Relaxed surfaces of Zr5Ti7O24 (Pc)

Miller indices refer to the conventional cell with roughly a = 5.4 Å, b = 14.5 Å, c = 11.5 Å, beta = 118.0°. A slab's termination, or an adsorbate's site, needn't be the most stable one. Unless it was free, the lattice is the bulk crystal's, which may come from another functional.

A (010) slab (48 O, 14 Ti and 10 Zr atoms), relaxed in r2SCAN with the first 32 atoms held:
72
Lattice="5.3516 0 0 -0.0172 10.0287 0 0 0 29.5782" pbc="T T F"
O 0.556 8.751 12.346
O 1.497 1.214 12.41
O 1.516 6.265 12.367
O 3.329 9.233 12.445
O 4.098 1.71 12.486
O 0.575 3.743 12.46
O 3.347 4.221 12.471
O 4.107 6.718 12.461
Ti 2.749 0.64 13.644
Ti 2.725 5.665 13.624
Ti 4.696 8.173 13.608
Ti 4.687 3.152 13.671
O 3.022 2.306 14.648
O 3.02 7.333 14.601
O 4.388 9.837 14.626
O 4.381 4.817 14.65
O 0.337 7.32 14.93
O 1.697 9.831 14.928
O 0.352 2.318 14.978
O 1.721 4.822 14.952
Ti 0.065 5.655 15.934
Ti 2.003 8.166 15.907
Ti 0.058 0.651 15.954
Ti 2.029 3.159 15.97
O 1.44 1.703 17.117
O 0.662 4.219 17.133
O 1.414 6.724 17.092
O 3.242 8.758 17.118
O 0.662 9.235 17.107
O 4.2 1.251 17.211
O 3.24 3.737 17.232
O 4.164 6.228 17.169
O 0.456 6.964 7.434
O 3.246 6.021 7.463
O 0.441 3.924 7.812
O 3.531 1.817 7.892
Zr 1.548 5.644 8.439
Ti 4.272 7.191 8.355
O 3.729 9.031 8.396
Ti 4.89 2.767 8.755
Ti 2.761 0.403 8.852
O 0.905 1.797 9.796
O 0.122 6.583 9.843
O 2.883 6.778 9.813
O 1.442 9.362 10.03
O 4.025 3.756 10.069
O 1.43 4.408 10.225
O 3.624 1.041 10.274
Zr 0.032 0.408 11.226
Zr 2.334 2.906 11.167
Zr 5.072 5.202 11.273
Zr 2.208 7.871 11.294
Zr 2.405 0.188 18.306
Zr 4.892 2.856 18.284
Zr 2.699 5.423 18.352
Zr 5.001 7.92 18.411
O 0.94 6.056 19.304
O 4.098 9.422 19.353
O 4.126 4.348 19.549
O 1.341 8.77 19.509
O 2.807 1.569 19.735
O 0.216 1.764 19.766
O 3.572 6.811 19.782
Ti 0.077 5.417 20.726
Ti 2.206 7.781 20.823
Zr 4.232 0.629 21.139
Ti 1.604 2.177 21.223
O 1.062 4.017 21.182
O 0.847 6.831 21.686
O 3.108 8.939 21.766
O 0.579 1.007 22.116
O 3.14 1.949 22.144

A (001) slab (96 O, 28 Ti and 20 Zr atoms), relaxed in r2SCAN with the first 84 atoms held:
144
Lattice="5.3516 0 0 0 14.3918 0 0 0 35.3142" pbc="T T F"
O 1.745 0.114 11.959
O 4.392 14.067 12.011
O 4.2 4.774 12.312
O 1.497 9.575 12.275
O 3.327 11.957 12.514
O 0.686 2.354 12.573
O 1.44 4.868 12.764
O 4.098 9.499 12.771
O 3.296 2.415 12.896
O 0.59 11.89 12.947
O 0.352 7.007 13.379
O 3.022 7.336 13.367
Ti 2.085 1.201 13.564
Ti 4.792 13.175 13.636
Zr 2.286 10.697 13.847
Zr 4.984 3.613 13.895
Ti 2.029 6.015 14.22
Ti 4.687 8.314 14.213
O 3.166 14.299 14.358
O 0.504 0.035 14.548
O 3.24 4.753 14.798
O 0.575 9.525 14.804
O 1.461 2.333 15.029
O 4.12 12.008 15.019
O 0.662 4.852 15.28
O 3.347 9.513 15.282
O 1.465 11.781 15.409
O 4.212 2.445 15.453
O 1.721 7.033 15.883
O 4.381 7.335 15.878
Ti 0.073 1.219 16.133
Zr 2.64 13.251 16.061
Zr 2.457 3.62 16.402
Zr 5.161 10.723 16.355
Ti 0.065 6.051 16.716
Ti 2.725 8.361 16.726
O 1.707 0.325 17.025
O 4.412 14.278 16.973
O 4.164 4.816 17.289
O 1.516 9.618 17.326
O 0.642 2.435 17.529
O 3.353 12.038 17.588
O 1.414 4.893 17.786
O 4.107 9.524 17.779
O 0.612 11.977 17.91
O 3.257 2.501 17.961
O 0.337 7.055 18.381
O 3.02 7.384 18.394
Ti 4.752 13.19 18.579
Ti 2.108 1.217 18.651
Zr 4.954 3.695 18.862
Zr 2.299 10.779 18.91
Ti 2.003 6.078 19.227
Ti 4.696 8.377 19.235
O 0.481 0.093 19.372
O 3.171 14.357 19.562
O 3.242 4.867 19.819
O 0.556 9.639 19.812
O 1.435 2.384 20.033
O 4.128 12.059 20.043
O 0.662 4.878 20.297
O 3.329 9.54 20.294
O 4.132 2.61 20.423
O 1.528 11.947 20.467
O 1.697 7.057 20.892
O 4.388 7.359 20.898
Zr 5.307 1.141 21.075
Ti 2.74 13.172 21.147
Zr 2.477 3.668 21.369
Zr 5.125 10.771 21.416
Ti 0.04 6.031 21.74
Ti 2.732 8.341 21.73
O 1.728 0.114 21.988
O 4.374 14.067 22.04
O 4.183 4.774 22.341
O 1.48 9.575 22.304
O 3.31 11.957 22.543
O 0.669 2.354 22.602
O 1.423 4.868 22.793
O 4.081 9.499 22.8
O 3.279 2.415 22.924
O 0.573 11.89 22.975
O 0.335 7.007 23.408
O 3.005 7.336 23.396
O 0.807 2.991 7.655
O 3.281 12.246 7.693
O 3.472 2.34 7.911
O 0.634 11.873 7.979
Ti 1.843 1.736 8.365
O 0.457 6.923 8.441
O 3.166 7.574 8.454
Ti 4.677 12.948 8.549
O 0.638 0.253 8.888
Zr 4.676 3.654 8.883
Zr 2.177 11.064 8.992
Ti 2.032 6.386 9.231
Ti 4.737 8.151 9.303
O 3.124 4.846 9.491
O 0.54 9.653 9.621
O 3.577 14.356 9.721
O 4.093 11.937 10.041
O 1.586 2.296 10.094
O 0.67 4.861 10.236
O 3.365 9.521 10.235
O 4.233 2.636 10.499
O 1.47 12.082 10.509
Zr 0.007 0.965 10.788
O 1.771 7.08 10.905
O 4.461 7.322 10.915
Ti 2.871 13.307 11.118
Zr 2.461 3.619 11.4
Zr 5.134 10.748 11.389
Ti 0.121 5.925 11.712
Ti 2.801 8.43 11.707
Ti 2.013 1.305 23.599
Ti 4.641 13.047 23.663
Zr 4.949 3.579 23.933
Zr 2.227 10.713 23.908
Ti 1.951 6.123 24.299
Ti 4.602 8.178 24.301
O 3.176 0.033 24.397
O 0.517 14.23 24.627
O 3.23 4.774 24.718
O 0.544 9.513 24.702
O 1.369 2.355 25.025
O 3.898 11.985 25.054
O 0.608 4.838 25.233
O 3.262 9.477 25.246
O 4.17 2.491 25.696
O 1.362 11.762 25.757
O 1.829 6.923 25.976
O 4.503 7.385 25.977
Zr 2.31 13.543 26.003
Ti 5.105 0.858 26.078
Zr 2.507 3.815 26.304
Zr 5.143 10.423 26.306
Ti 0.083 5.722 26.792
Ti 2.717 8.57 26.792
O 3.993 14.147 26.939
O 1.236 0.497 27.046
O 4 4.833 27.276
O 1.257 9.412 27.294
O 1.329 4.729 27.66
O 3.941 9.559 27.688
